Relaxed structures: Fm-3m SrF2(111) on P-3m1 La2O2S(0001)

1 cell of SrF2(111) on 1 of La2O2S(0001), with [1-10] along [11-20]; the film is strained by −1.0% and −1.0% in the plane and +1.0% along its normal. The learned potential PET-MAD placed the film on the substrate, for up to three pairs of terminations. DFT then relaxed up to 6 Å on each side of the interface, with the rest of the substrate held and the rest of the film rigid, and the same atoms of each slab alone.

The interface (12 F, 6 La, 6 O, 3 S and 6 Sr atoms), relaxed in r2SCAN+rVV10:
33
Lattice="4.0424 0 0 -2.0212 3.5008 0 0 0 53.76" pbc="T T F"
O -0.005 2.33 7.236
La 2.015 1.164 7.805
S 4.037 0.001 9.772
La -0.007 2.331 11.729
O 2.021 1.167 12.361
O 0 2.334 14.142
La 2.021 1.167 14.776
S 0 0 16.717
La 0 2.334 18.658
O 2.021 1.167 19.293
O 0 2.334 21.073
La 2.021 1.167 21.71
S 0 0.001 23.656
La 0 2.336 25.604
O 2.024 1.169 26.243
F 0.004 2.336 28.061
Sr 2.025 1.169 28.854
F 0.004 0.003 29.7
F 2.026 1.171 31.367
Sr 0.005 0.004 32.215
F 0.005 2.338 33.065
F 0.005 0.004 34.72
Sr 0.006 2.338 35.576
F 2.027 1.171 36.431
F 0.006 2.338 38.086
Sr 2.027 1.171 38.942
F 0.005 0.004 39.797
F 2.027 1.171 41.452
Sr 0.004 0.004 42.309
F 0.007 2.339 43.167
F 0.009 0.004 44.798
Sr 0.008 2.338 45.657
F 2.031 1.173 46.496

The strained slab of Fm-3m SrF2(111) alone (12 F and 6 Sr atoms), relaxed in r2SCAN+rVV10:
18
Lattice="4.0424 0 0 -2.0212 3.5008 0 0 0 32" pbc="T T F"
F 0.012 2.338 6.76
Sr 2.032 1.172 7.601
F 0.011 0.006 8.463
F 2.031 1.173 10.092
Sr 0.009 0.007 10.951
F 0.009 2.342 11.81
F 0.009 0.008 13.465
Sr 0.009 2.342 14.32
F 2.03 1.175 15.176
F 0.009 2.341 16.831
Sr 2.03 1.175 17.686
F 0.009 0.008 18.542
F 2.03 1.175 20.197
Sr 0.008 0.008 21.054
F 0.01 2.343 21.912
F 0.013 0.008 23.542
Sr 0.011 2.341 24.401
F 2.035 1.177 25.24
